Relaxed structures from a DFT study of Cd on Ga's site at the coherent twin boundary on (111) in GaAs (F-43m); a rotation twin

They can include metastable forms, forms that only their symmetry keeps from distorting, and reference structures, such as a clean host or a free molecule. Many lattices were held, and may come from another functional. Learned potentials proposed many of the starting structures, and made any amorphous part.

A periodic cell with the fault and a point defect at one site (120 As, 1 Cd and 119 Ga atoms, charge -1), relaxed in r2SCAN:
240
Lattice="12.0318 -6.9465 0 0 13.8931 0 0 0 32.7749" pbc="T T T"
As 6.018 -3.474 2.44
As 10.028 -3.474 2.442
As 0.001 0 2.443
As 4.01 0 2.442
As 8.022 0 2.431
As 2.005 3.472 2.442
As 6.016 3.473 2.44
As 10.027 3.474 2.442
As 0.001 6.948 2.44
As 4.011 6.946 2.431
As 8.023 6.946 2.442
As 2.006 10.421 2.442
Ga 8.023 -4.631 3.264
Ga 2.005 -1.157 3.269
Ga 6.02 -1.156 3.256
Ga 10.025 -1.156 3.256
Ga 0.001 2.315 3.268
Ga 4.011 2.315 3.264
Ga 8.022 2.313 3.256
Ga 2.009 5.791 3.256
Ga 6.014 5.79 3.256
Ga 10.028 5.789 3.269
Ga 0.001 9.263 3.264
Ga 4.012 9.259 3.256
As 8.023 -4.632 5.713
As 2.007 -1.159 5.717
As 6.023 -1.157 5.703
As 10.022 -1.153 5.703
As 0 2.317 5.717
As 4.009 2.314 5.713
As 8.019 2.309 5.703
As 2.01 5.794 5.703
As 6.009 5.79 5.703
As 10.025 5.788 5.717
As 0 9.264 5.713
As 4.013 9.256 5.703
Ga 4.023 -2.322 6.521
Ga 8.024 -2.316 6.54
Ga 6.014 1.156 6.54
Ga 10.027 1.161 6.54
Ga 0.001 4.645 6.522
Ga 4.008 4.63 6.54
Ga 8.009 4.624 6.522
Ga 2.006 8.107 6.54
Ga 6.019 8.103 6.54
Ga 10.027 -5.789 6.552
Ga 2.006 1.158 6.552
Ga 0 11.578 6.552
As 10.033 -5.794 9.014
As 4.031 -2.328 8.974
As 8.029 -2.318 9.004
As 1.996 1.153 9.014
As 6.009 1.151 9.004
As 10.024 1.166 9.004
As 4.001 4.628 9.004
As 7.999 4.618 8.975
As -0.001 4.655 8.975
As 2.007 8.112 9.004
As 6.021 8.098 9.004
As -0.001 11.586 9.014
Ga 8.029 -4.637 9.832
Ga 12.03 -4.593 9.825
Ga 2.037 -1.178 9.824
Ga 6.021 -1.166 9.824
Ga 10.029 -1.149 9.825
Ga 4 2.309 9.832
Ga 8.01 2.313 9.825
Ga 2 5.797 9.824
Ga 6.008 5.781 9.825
Ga 9.992 5.769 9.825
Ga -0.001 9.272 9.832
Ga 4.019 9.26 9.825
As 2.103 -1.215 12.238
As -0.001 2.426 12.239
As 9.929 5.732 12.239
As 6.044 -1.169 12.277
As 10.021 -1.128 12.278
As 3.995 2.306 12.284
As 7.996 2.296 12.278
As 2.009 5.818 12.278
As 5.986 5.777 12.278
As 4.034 9.243 12.277
As -0.001 9.278 12.284
As 8.035 9.252 12.284
Ga 6.03 -3.483 13.089
Ga 10.038 -3.443 13.076
Ga 4.031 -0.028 13.077
Ga 8.02 -0.001 13.092
Ga 1.991 3.504 13.077
Ga 5.999 3.463 13.089
Ga 9.992 3.468 13.077
Ga 4.009 6.946 13.092
Ga 7.999 6.918 13.077
Ga -0.001 6.963 13.089
Ga 2.038 10.414 13.077
Cd 0 13.891 13.103
As 10.028 -3.482 15.546
As 4.001 0.001 15.546
As 2.001 3.464 15.546
As 10.031 3.479 15.546
As 8.028 6.947 15.546
As 1.998 10.426 15.546
As 6.017 -3.475 15.55
As 8.02 -0.001 15.554
As 6.013 3.471 15.551
As -0.001 6.948 15.551
As 4.009 6.945 15.554
As 12.03 6.945 15.683
Ga 8.028 -2.321 16.362
Ga 12.03 -2.32 16.359
Ga 1.996 1.152 16.405
Ga 6.006 1.152 16.362
Ga 10.026 1.166 16.362
Ga 4.001 4.625 16.362
Ga 8.023 4.632 16.359
Ga 12.03 4.639 16.405
Ga 2.004 8.113 16.362
Ga 6.023 8.099 16.362
Ga 10.033 8.099 16.404
Ga 4.006 11.578 16.359
As 4.008 -2.315 18.824
As 8.018 -2.317 18.827
As 6.015 1.16 18.827
As 10.027 1.156 18.827
As -0.001 4.629 18.824
As 4.012 4.63 18.827
As 8.022 4.631 18.824
As 2.003 8.102 18.827
As 6.014 8.105 18.827
As 10.007 -5.779 18.86
As 2.022 1.167 18.86
As -0.001 11.556 18.86
Ga 12.03 -4.633 19.648
Ga 6.013 -1.157 19.64
Ga 10.025 -1.16 19.64
Ga 8.022 2.315 19.64
Ga 2.004 5.786 19.64
Ga 6.016 5.789 19.64
Ga 10.026 5.788 19.648
Ga 4.008 9.262 19.64
Ga 2.003 12.735 19.648
Ga 4.02 2.321 19.664
Ga -0.001 9.248 19.663
Ga 8.009 9.268 19.663
As 8.013 -4.627 22.117
As 2.007 -1.159 22.107
As 6.015 -1.157 22.101
As 10.026 -1.158 22.101
As 0 2.318 22.107
As 4.018 2.32 22.118
As 8.021 2.316 22.101
As 2.005 5.788 22.101
As 6.016 5.789 22.101
As 10.024 5.788 22.107
As 0 9.253 22.117
As 4.009 9.262 22.101
Ga 6.009 -3.47 22.931
Ga 10.025 -3.472 22.927
Ga -0.001 0 22.925
Ga 4.011 0 22.927
Ga 8.02 0 22.923
Ga 2.005 3.474 22.928
Ga 6.021 3.477 22.932
Ga 10.025 3.472 22.927
Ga -0.001 6.94 22.932
Ga 4.01 6.946 22.923
Ga 8.019 6.947 22.927
Ga 2.005 10.418 22.927
As 6.013 -3.471 25.401
As 10.027 -3.472 25.399
As 0.001 0.001 25.397
As 4.012 0.001 25.399
As 8.022 0.001 25.396
As 2.006 3.474 25.399
As 6.019 3.476 25.402
As 10.027 3.474 25.399
As 0 6.944 25.402
As 4.011 6.947 25.396
As 8.021 6.947 25.398
As 2.006 10.42 25.399
Ga 8.021 -4.63 26.216
Ga 2.006 -1.157 26.217
Ga 6.017 -1.156 26.219
Ga 10.026 -1.158 26.219
Ga 0.001 2.316 26.217
Ga 4.012 2.317 26.216
Ga 8.023 2.316 26.219
Ga 2.007 5.789 26.219
Ga 6.017 5.791 26.219
Ga 10.027 5.79 26.217
Ga 0.001 9.262 26.216
Ga 4.01 9.262 26.219
As 8.022 -4.631 28.67
As 2.006 -1.157 28.671
As 6.017 -1.157 28.672
As 10.027 -1.157 28.672
As 0.001 2.316 28.671
As 4.011 2.316 28.67
As 8.022 2.315 28.672
As 2.006 5.789 28.672
As 6.016 5.789 28.672
As 10.027 5.789 28.671
As 0.001 9.263 28.67
As 4.011 9.262 28.672
Ga 10.028 -5.788 29.49
Ga 4.012 -2.315 29.49
Ga 8.022 -2.316 29.489
Ga 2.006 1.158 29.49
Ga 6.016 1.159 29.489
Ga 10.028 1.159 29.489
Ga 0.001 4.632 29.49
Ga 4.012 4.63 29.489
Ga 8.022 4.632 29.49
Ga 2.005 8.105 29.489
Ga 6.018 8.105 29.489
Ga 0.001 11.578 29.49
As 10.028 -5.789 31.944
As 4.011 -2.315 31.944
As 8.023 -2.317 31.942
As 2.006 1.158 31.944
As 6.015 1.158 31.942
As 10.028 1.159 31.942
As 0.001 4.631 31.944
As 4.011 4.63 31.942
As 8.022 4.631 31.944
As 2.005 8.106 31.942
As 6.018 8.104 31.942
As 0.001 11.578 31.944
Ga 6.017 -3.473 32.764
Ga 10.028 -3.474 32.765
Ga 0.001 0 32.766
Ga 4.011 0 32.765
Ga 8.022 0 32.757
Ga 2.006 3.473 32.765
Ga 6.017 3.473 32.764
Ga 10.028 3.474 32.765
Ga 0.001 6.947 32.763
Ga 4.012 6.947 32.757
Ga 8.023 6.947 32.765
Ga 2.006 10.421 32.765

A periodic cell with the fault and a point defect at one site (120 As, 1 Cd and 119 Ga atoms, charge -1), relaxed in r2SCAN:
240
Lattice="12.0318 -6.9465 0 0 13.8931 0 0 0 32.7749" pbc="T T T"
As 6.015 -3.472 2.436
As 10.033 -3.479 2.432
As 4.004 -0.001 2.432
As 8.022 0.001 2.441
As 2 3.468 2.433
As 6.019 3.475 2.436
As 10.03 3.482 2.433
As 0.001 6.945 2.436
As 4.011 6.947 2.441
As 8.03 6.945 2.432
As 2.004 10.429 2.432
As 0.001 0.001 2.568
Ga 8.026 -4.632 3.245
Ga 6.009 -1.153 3.248
Ga 10.028 -1.166 3.248
Ga 4.009 2.315 3.245
Ga 8.03 2.322 3.248
Ga 2.006 5.781 3.248
Ga 6.025 5.794 3.248
Ga 0.001 9.267 3.245
Ga 4.004 9.268 3.248
Ga 1.999 -1.152 3.289
Ga 0.001 2.308 3.29
Ga 10.035 5.794 3.29
As 8.024 -4.631 5.709
As 2.025 -1.168 5.743
As 6.018 -1.16 5.711
As 10.03 -1.155 5.711
As 0.001 2.337 5.744
As 4.011 2.315 5.709
As 8.02 2.317 5.712
As 2.004 5.791 5.711
As 6.016 5.787 5.711
As 10.009 5.779 5.744
As 0.001 9.265 5.709
As 4.014 9.264 5.711
Ga 10.029 -5.788 6.538
Ga 8.025 -2.315 6.529
Ga 2.006 1.158 6.538
Ga 6.016 1.156 6.53
Ga 10.027 1.161 6.53
Ga 4.01 4.632 6.53
Ga 2.008 8.107 6.529
Ga 6.019 8.103 6.53
Ga 0.002 11.58 6.538
Ga 4.023 -2.321 6.554
Ga 0.001 4.644 6.554
Ga 8.012 4.626 6.554
As 10.026 -5.788 9.012
As 4.018 -2.319 9.023
As 8.023 -2.315 9.005
As 2.007 1.158 9.012
As 6.015 1.156 9.006
As 10.026 1.159 9.006
As 0 4.639 9.023
As 4.009 4.631 9.006
As 8.015 4.627 9.023
As 2.007 8.106 9.006
As 6.017 8.103 9.006
As 0.001 11.577 9.012
Ga 8.02 -4.631 9.826
Ga 2.007 -1.159 9.828
Ga 6.021 -1.157 9.83
Ga 10.024 -1.154 9.83
Ga 0 2.317 9.827
Ga 4.011 2.316 9.827
Ga 8.019 2.311 9.83
Ga 2.008 5.793 9.83
Ga 6.011 5.789 9.83
Ga 10.025 5.788 9.828
Ga 0 9.261 9.827
Ga 4.013 9.258 9.83
As 8.021 -4.631 12.283
As 2.006 -1.158 12.284
As 6.018 -1.157 12.286
As 10.025 -1.157 12.285
As 0 2.315 12.284
As 4.012 2.316 12.283
As 8.021 2.313 12.286
As 2.007 5.789 12.285
As 6.014 5.789 12.286
As 10.027 5.788 12.284
As 0 9.26 12.283
As 4.011 9.26 12.286
Ga 6.015 -3.474 13.1
Ga 10.026 -3.474 13.1
Ga 0 -0.001 13.101
Ga 4.011 0 13.1
Ga 8.021 -0.001 13.105
Ga 2.005 3.473 13.1
Ga 6.016 3.473 13.101
Ga 10.026 3.472 13.1
Ga 0 6.945 13.101
Ga 4.01 6.946 13.105
Ga 8.021 6.946 13.1
Ga 2.005 10.419 13.1
As 6.015 -3.474 15.556
As 10.026 -3.474 15.556
As 0 -0.001 15.557
As 4.01 -0.001 15.556
As 8.021 -0.001 15.559
As 2.005 3.472 15.556
As 6.016 3.473 15.556
As 10.026 3.472 15.556
As 0 6.945 15.556
As 4.01 6.946 15.56
As 8.021 6.946 15.556
As 2.005 10.419 15.556
Ga 10.026 -5.79 16.376
Ga 4.01 -2.316 16.376
Ga 8.02 -2.317 16.375
Ga 2.005 1.157 16.376
Ga 6.015 1.157 16.376
Ga 10.027 1.157 16.376
Ga -0.001 4.63 16.375
Ga 4.01 4.629 16.375
Ga 8.021 4.63 16.375
Ga 2.004 8.103 16.376
Ga 6.016 8.104 16.376
Ga -0.001 11.577 16.376
As 10.026 -5.789 18.83
As 4.009 -2.316 18.83
As 8.02 -2.317 18.829
As 2.005 1.158 18.83
As 6.015 1.158 18.829
As 10.027 1.157 18.829
As 0 4.63 18.829
As 4.011 4.63 18.829
As 8.021 4.631 18.829
As 2.004 8.104 18.829
As 6.016 8.105 18.829
As 0 11.577 18.83
Ga 6.015 -1.157 19.648
Ga 10.025 -1.159 19.648
Ga 8.021 2.314 19.648
Ga 2.005 5.787 19.648
Ga 6.015 5.789 19.648
Ga 4.009 9.261 19.648
Ga 8.02 -4.632 19.651
Ga 2.004 -1.158 19.65
Ga -0.001 2.314 19.65
Ga 4.01 2.315 19.652
Ga 10.026 5.788 19.65
Ga -0.001 9.261 19.652
As 8.019 -4.631 22.102
As 2.003 -1.158 22.101
As 6.015 -1.156 22.097
As 10.024 -1.16 22.097
As -0.001 2.314 22.101
As 4.011 2.316 22.102
As 8.023 2.314 22.097
As 2.007 5.787 22.097
As 6.015 5.791 22.098
As 10.027 5.789 22.101
As -0.001 9.26 22.102
As 4.008 9.26 22.098
Ga 6.01 -3.471 22.921
Ga 10.026 -3.474 22.928
Ga -0.001 0 22.933
Ga 4.009 -0.001 22.928
Ga 8.02 -0.001 22.929
Ga 2.004 3.472 22.928
Ga 6.02 3.475 22.922
Ga 10.025 3.473 22.928
Ga -0.001 6.94 22.921
Ga 4.009 6.946 22.929
Ga 8.021 6.945 22.928
Ga 2.004 10.42 22.928
As 6.005 -3.467 25.381
As 10.026 -3.476 25.39
As 0 0 25.397
As 4.008 0.002 25.391
As 8.021 0 25.394
As 2.005 3.47 25.391
As 6.027 3.48 25.382
As 10.029 3.475 25.391
As 0 6.934 25.382
As 4.011 6.947 25.394
As 8.024 6.948 25.391
As 2.003 10.421 25.391
Ga 8.008 -4.623 26.198
Ga 2.005 -1.157 26.228
Ga 6.012 -1.154 26.217
Ga 10.026 -1.163 26.217
Ga 0 2.315 26.228
Ga 4.025 2.324 26.199
Ga 8.027 2.318 26.217
Ga 2.007 5.784 26.217
Ga 6.02 5.792 26.217
Ga 10.028 5.789 26.228
Ga 0.001 9.247 26.199
Ga 4.006 9.264 26.217
As 8.001 -4.619 28.637
As 4.031 2.327 28.637
As 0 9.239 28.637
As 1.998 -1.153 28.675
As 6.009 -1.152 28.666
As 10.025 -1.165 28.666
As 0 2.307 28.675
As 8.029 2.319 28.666
As 2.006 5.781 28.666
As 6.022 5.794 28.666
As 10.034 5.794 28.675
As 4.003 9.266 28.666
Ga 9.994 -5.769 29.483
Ga 4.002 -2.31 29.493
Ga 8.012 -2.314 29.484
Ga 10.03 1.15 29.484
Ga 2.038 1.177 29.483
Ga 6.022 1.166 29.484
Ga 0 4.621 29.492
Ga 4.02 4.633 29.484
Ga 8.031 4.637 29.493
Ga 2.002 8.096 29.484
Ga 6.011 8.112 29.484
Ga 0 11.54 29.483
As 9.93 -5.733 31.898
As 3.996 -2.306 31.946
As 7.998 -2.296 31.938
As 10.022 1.128 31.938
As 2.103 1.215 31.899
As 6.045 1.169 31.939
As 0.001 4.615 31.946
As 8.036 4.64 31.946
As 4.035 4.651 31.939
As 2.01 8.075 31.939
As 5.987 8.116 31.938
As 0 11.466 31.899
Ga 6.001 -3.464 32.749
Ga 9.994 -3.468 32.738
Ga 4.032 0.028 32.738
Ga 10.04 3.443 32.738
Ga 2.04 3.478 32.738
Ga 6.032 3.483 32.749
Ga 0 6.93 32.749
Ga 8.001 6.975 32.738
Ga 1.993 10.39 32.738
Cd 0.001 0.001 32.763
Ga 8.022 0.001 32.754
Ga 4.011 6.947 32.754
